Relaxed crystal structures

TiCu3P2 (P4/mmm), relaxed in r2SCAN+rVV10:
{"group": "P4/mmm", "cell": {"a": 3.147, "c": 7.773}, "sites": [["Ti", "1a", 0, 0, 0], ["Cu", "1d", 0.5, 0.5, 0.5], ["Cu", "2g", 0, 0, 0.3437], ["P", "2h", 0.5, 0.5, 0.1833]]}

TiCu3P2 (P-3m1), relaxed in r2SCAN+rVV10:
{"group": "P-3m1", "cell": {"a": 3.835, "c": 6.153}, "sites": [["Ti", "1a", 0, 0, 0], ["Cu", "1b", 0, 0, 0.5], ["Cu", "2d", "1/3", "2/3", 0.6929], ["P", "2d", "1/3", "2/3", 0.2359]]}

TiCu3P2 (R-3m), relaxed in r2SCAN+rVV10:
{"group": "R-3m", "cell": {"a": 3.812, "c": 37.927}, "sites": [["Ti", "6c", 0, 0, 0.0756], ["Cu", "6c", 0, 0, 0.3106], ["Cu", "6c", 0, 0, 0.4572], ["Cu", "6c", 0, 0, 0.1538], ["P", "6c", 0, 0, 0.3731], ["P", "6c", 0, 0, 0.2169]]}

TiCu3P2 (P-3m1), relaxed in r2SCAN+rVV10:
{"group": "P-3m1", "cell": {"a": 3.756, "c": 87.326}, "sites": [["Ti", "1a", 0, 0, 0], ["Ti", "2c", 0, 0, 0.0676], ["Ti", "2c", 0, 0, 0.1351], ["Ti", "2c", 0, 0, 0.2027], ["Ti", "2c", 0, 0, 0.2703], ["Ti", "2c", 0, 0, 0.3378], ["Ti", "2c", 0, 0, 0.405], ["P", "2d", "1/3", "2/3", 0.0161], ["P", "2d", "1/3", "2/3", 0.0837], ["P", "2d", "1/3", "2/3", 0.1513], ["P", "2d", "1/3", "2/3", 0.2188], ["P", "2d", "1/3", "2/3", 0.2864], ["P", "2d", "1/3", "2/3", 0.3539], ["P", "2d", "1/3", "2/3", 0.4223], ["P", "2d", "1/3", "2/3", 0.9485], ["P", "2d", "1/3", "2/3", 0.881], ["P", "2d", "1/3", "2/3", 0.8134], ["P", "2d", "1/3", "2/3", 0.7458], ["P", "2d", "1/3", "2/3", 0.6783], ["P", "2d", "1/3", "2/3", 0.6108], ["Cu", "2d", "1/3", "2/3", 0.9757], ["Cu", "2d", "1/3", "2/3", 0.0432], ["Cu", "2d", "1/3", "2/3", 0.1108], ["Cu", "2d", "1/3", "2/3", 0.1784], ["Cu", "2d", "1/3", "2/3", 0.2459], ["Cu", "2d", "1/3", "2/3", 0.3135], ["Cu", "2d", "1/3", "2/3", 0.381], ["Cu", "2d", "1/3", "2/3", 0.9081], ["Cu", "2d", "1/3", "2/3", 0.8405], ["Cu", "2d", "1/3", "2/3", 0.7729], ["Cu", "2d", "1/3", "2/3", 0.7054], ["Cu", "2d", "1/3", "2/3", 0.638], ["Cu", "2d", "1/3", "2/3", 0.5722], ["Cu", "2c", 0, 0, 0.4406], ["Cu", "2d", "1/3", "2/3", 0.4506], ["Cu", "2d", "1/3", "2/3", 0.5397], ["Cu", "2c", 0, 0, 0.4703], ["Cu", "2d", "1/3", "2/3", 0.4802], ["Cu", "2d", "1/3", "2/3", 0.5099], ["Cu", "1b", 0, 0, 0.5]]}

TiCu3P2 (P21/c), relaxed in r2SCAN+rVV10:
{"group": "P2_1/c", "cell": {"a": 41.163, "b": 3.73, "c": 6.433, "beta": 93.38}, "sites": [["Ti", "4e", 0.0724, 0, 0.0276], ["Ti", "4e", 0.2169, 0.0001, 0.083], ["Ti", "4e", 0.3602, 0.0073, 0.1379], ["P", "4e", 0.1067, 0, 0.3741], ["P", "4e", 0.2513, 0.0001, 0.4296], ["P", "4e", 0.399, 0.0246, 0.4848], ["P", "4e", 0.0379, 0, 0.6813], ["P", "4e", 0.1825, 0, 0.7367], ["P", "4e", 0.327, -0.0006, 0.792], ["Cu", "4e", 0.0198, 0.0001, 0.3405], ["Cu", "4e", 0.1645, 0, 0.396], ["Cu", "4e", 0.3089, -0.0003, 0.4512], ["Cu", "4e", 0.1248, 0, 0.7149], ["Cu", "4e", 0.2691, -0.0002, 0.7703], ["Cu", "4e", 0.4047, -0.0289, 0.8209], ["Cu", "4e", 0.4569, 0.2399, 0.3605], ["Cu", "4e", 0.4516, 0.7564, 0.6028], ["Cu", "4e", 0.4982, 0.7429, 0.3719]]}

TiCu3P2 (P21/m), relaxed in r2SCAN+rVV10:
{"group": "P2_1/m", "cell": {"a": 6.231, "b": 3.607, "c": 7.104, "beta": 95.69}, "sites": [["Ti", "2e", 0.0396, 0.25, 0.673], ["Cu", "2e", 0.4849, 0.25, 0.8696], ["Cu", "2e", 0.1367, 0.25, 0.0714], ["Cu", "2e", 0.6241, 0.25, 0.42], ["P", "2e", 0.7582, 0.25, 0.119], ["P", "2e", 0.2471, 0.25, 0.3889]]}

TiCu3P2 (Pmn21), relaxed in r2SCAN+rVV10:
{"group": "Pmn2_1", "cell": {"a": 3.641, "b": 6.219, "c": 6.986}, "sites": [["Ti", "2a", 0, 0.7957, 0.68], ["Cu", "2a", 0, 0.2099, 0.8672], ["Cu", "2a", 0, 0.847, 0.0884], ["Cu", "2a", 0, 0.4112, 0.4306], ["P", "2a", 0, 0.4728, 0.1014], ["P", "2a", 0, 0.0191, 0.3854]]}

TiCu3P2 (P21/c), relaxed in r2SCAN+rVV10:
{"group": "P2_1/n", "cell": {"a": 6.031, "b": 7.013, "c": 7.418, "beta": 86.79}, "sites": [["Ti", "4e", 0.0315, 0.6754, 0.1275], ["Cu", "4e", 1.0286, 0.6367, 0.6094], ["Cu", "4e", 0.1395, 0.0743, 0.1233], ["Cu", "4e", 0.1323, 0.041, 0.6267], ["P", "4e", 0.7562, 0.1375, 0.1243], ["P", "4e", 0.7459, 0.1158, 0.6365]]}

TiCu3P2 (P2/m), relaxed in r2SCAN+rVV10:
{"group": "P2/m", "cell": {"a": 48.764, "b": 3.688, "c": 5.953, "beta": 90.16}, "sites": [["Ti", "1a", 0, 0, 0], ["Ti", "2n", 0.0658, 0.5, 0.0013], ["Ti", "2m", 0.1315, 0, 0.0026], ["Ti", "2n", 0.1972, 0.5, 0.0039], ["Ti", "2m", 0.2628, 0, 0.0046], ["Ti", "2n", 0.3285, 0.5, 0.0033], ["Ti", "2m", 0.3925, 0, -0.015], ["P", "2n", 0.0219, 0.5, 0.7631], ["P", "2m", 0.0876, 0, 0.7643], ["P", "2n", 0.1534, 0.5, 0.7655], ["P", "2m", 0.2191, 0, 0.7668], ["P", "2n", 0.2848, 0.5, 0.768], ["P", "2m", 0.3497, 0, 0.7615], ["P", "2n", 0.4133, 0.5, 0.7437], ["P", "2m", 0.0438, 0, 0.2382], ["P", "2n", 0.1096, 0.5, 0.2395], ["P", "2m", 0.1753, 0, 0.2408], ["P", "2n", 0.2411, 0.5, 0.2421], ["P", "2m", 0.3071, 0, 0.2416], ["P", "2n", 0.3752, 0.5, 0.2363], ["Cu", "2n", 0.0219, 0.5, 0.3654], ["Cu", "2m", 0.0876, 0, 0.3666], ["Cu", "2n", 0.1533, 0.5, 0.3679], ["Cu", "2m", 0.219, 0, 0.369], ["Cu", "2n", 0.2849, 0.5, 0.3681], ["Cu", "2m", 0.3515, 0, 0.3548], ["Cu", "2n", 0.4205, 0.5, 0.3561], ["Cu", "2m", 0.0439, 0, 0.6359], ["Cu", "2n", 0.1096, 0.5, 0.6372], ["Cu", "2m", 0.1754, 0, 0.6384], ["Cu", "2n", 0.241, 0.5, 0.6389], ["Cu", "2m", 0.306, 0, 0.6365], ["Cu", "2n", 0.3699, 0.5, 0.6253], ["Cu", "2m", 0.4363, 0, 0.6599], ["Cu", "2n", 0.4466, 0.5, 0.9982], ["Cu", "2m", 0.4555, 0, 0.272], ["Cu", "2n", 0.4673, 0.5, 0.5726], ["Cu", "2m", 0.4787, 0, 0.8899], ["Cu", "2n", 0.4899, 0.5, 0.1967], ["Cu", "1g", 0.5, 0, 0.5]]}

TiCu3P2 (C2/m), relaxed in r2SCAN+rVV10:
{"group": "C2/m", "cell": {"a": 13.628, "b": 3.684, "c": 43.517, "beta": 101.61}, "sites": [["Ti", "2a", 0, 0, 0], ["Ti", "4i", 0.4311, 0, 0.0661], ["Ti", "4i", 0.8622, 0, 0.1322], ["Ti", "4i", 0.2933, 0, 0.1981], ["Ti", "4i", 0.725, 0, 0.2643], ["Ti", "4i", 0.1563, 0, 0.3297], ["Ti", "4i", 0.5904, 0, 0.39], ["P", "4i", 0.3748, 0, 0.0063], ["P", "4i", 0.8059, 0, 0.0724], ["P", "4i", 0.237, 0, 0.1385], ["P", "4i", 0.6684, 0, 0.2048], ["P", "4i", 0.1, 0, 0.2709], ["P", "4i", 0.5266, 0, 0.3355], ["P", "4i", 0.9789, 0, 0.4083], ["P", "4i", 0.0563, 0, 0.0598], ["P", "4i", 0.4876, 0, 0.1259], ["P", "4i", 0.9187, 0, 0.192], ["P", "4i", 0.35, 0, 0.258], ["P", "4i", 0.7828, 0, 0.3256], ["P", "4i", 0.2148, 0, 0.3918], ["Cu", "4i", 0.7962, 0, 0.0198], ["Cu", "4i", 0.2273, 0, 0.086], ["Cu", "4i", 0.6585, 0, 0.1522], ["Cu", "4i", 0.0895, 0, 0.2182], ["Cu", "4i", 0.5204, 0, 0.2838], ["Cu", "4i", 0.9508, 0, 0.3532], ["Cu", "4i", 0.3769, 0, 0.4167], ["Cu", "4i", 0.6349, 0, 0.0463], ["Cu", "4i", 0.0661, 0, 0.1124], ["Cu", "4i", 0.4975, 0, 0.1785], ["Cu", "4i", 0.9288, 0, 0.2445], ["Cu", "4i", 0.357, 0, 0.3104], ["Cu", "4i", 0.7944, 0, 0.3784], ["Cu", "4i", 0.1607, 0, 0.4378], ["Cu", "4i", 0.5463, 0, 0.4476], ["Cu", "4i", 0.9324, 0, 0.4585], ["Cu", "4i", 0.3294, 0, 0.4704], ["Cu", "4i", 0.7193, 0, 0.4774], ["Cu", "4i", 0.1113, 0, 0.4892], ["Cu", "2d", 0.5, 0, 0.5]]}

TiCu3P2 (P4/nmm), relaxed in r2SCAN+rVV10:
{"group": "P4/nmm", "origin": 2, "cell": {"a": 3.687, "c": 11.667}, "sites": [["Ti", "2c", 0.25, 0.25, 0.4161], ["Cu", "2a", 0.75, 0.25, 0], ["Cu", "4f", 0.75, 0.25, 0.2411], ["P", "2c", 0.25, 0.25, 0.1219], ["P", "2c", 0.25, 0.25, 0.6231]]}

TiCu3P2 (Pmc21), relaxed in r2SCAN+rVV10:
{"group": "Pmc2_1", "cell": {"a": 3.59, "b": 7, "c": 6.162}, "sites": [["Ti", "2a", 0, 0.4211, 0.021], ["Cu", "2a", 0, 0.8208, 0.1067], ["P", "2a", 0, 0.8729, 0.7139], ["Cu", "2b", 0.5, 0.0856, -0.0953], ["Cu", "2b", 0.5, 0.7016, 0.8512], ["P", "2b", 0.5, 0.6139, 0.2232]]}

TiCu3P2 (P2/m), relaxed in r2SCAN+rVV10:
{"group": "P2/m", "cell": {"a": 18.979, "b": 3.692, "c": 5.996, "beta": 98.71}, "sites": [["Ti", "1a", 0, 0, 0], ["Ti", "2n", 0.1699, 0.5, 0.0801], ["Ti", "2m", 0.3369, 0, 0.1447], ["P", "2n", 0.0569, 0.5, 0.7905], ["P", "2m", 0.2257, 0, 0.8663], ["P", "2n", 0.39, 0.5, 0.9308], ["P", "2m", 0.1138, 0, 0.291], ["P", "2n", 0.2889, 0.5, 0.3698], ["Cu", "2n", 0.0567, 0.5, 0.3929], ["Cu", "2m", 0.2283, 0, 0.4627], ["Cu", "2n", 0.4042, 0.5, 0.5478], ["Cu", "2m", 0.1122, 0, 0.6845], ["Cu", "2n", 0.2779, 0.5, 0.7527], ["Cu", "2m", 0.4456, 0, 0.8529], ["Cu", "2n", 0.4741, 0.5, 0.2331], ["Cu", "1g", 0.5, 0, 0.5]]}

TiCu3P2 (C2/m), relaxed in r2SCAN+rVV10:
{"group": "C2/m", "cell": {"a": 17.694, "b": 3.681, "c": 12.495, "beta": 128.24}, "sites": [["Ti", "4i", 0.1591, 0, 0.3933], ["Ti", "4i", 0.2672, 0, 0.7351], ["Cu", "4i", 0.031, 0, 0.8477], ["Cu", "4i", 0.0806, 0, 0.5235], ["Cu", "4i", 0.2123, 0, 0.9137], ["Cu", "4i", 0.349, 0, 0.2774], ["Cu", "4i", 0.4234, 0, 0.9869], ["Cu", "4i", 0.4766, 0, 0.661], ["P", "4i", 0.0656, 0, 0.6945], ["P", "4i", 0.1841, 0, 0.0763], ["P", "4i", 0.3156, 0, 0.4436], ["P", "4i", 0.4272, 0, 0.7992]]}
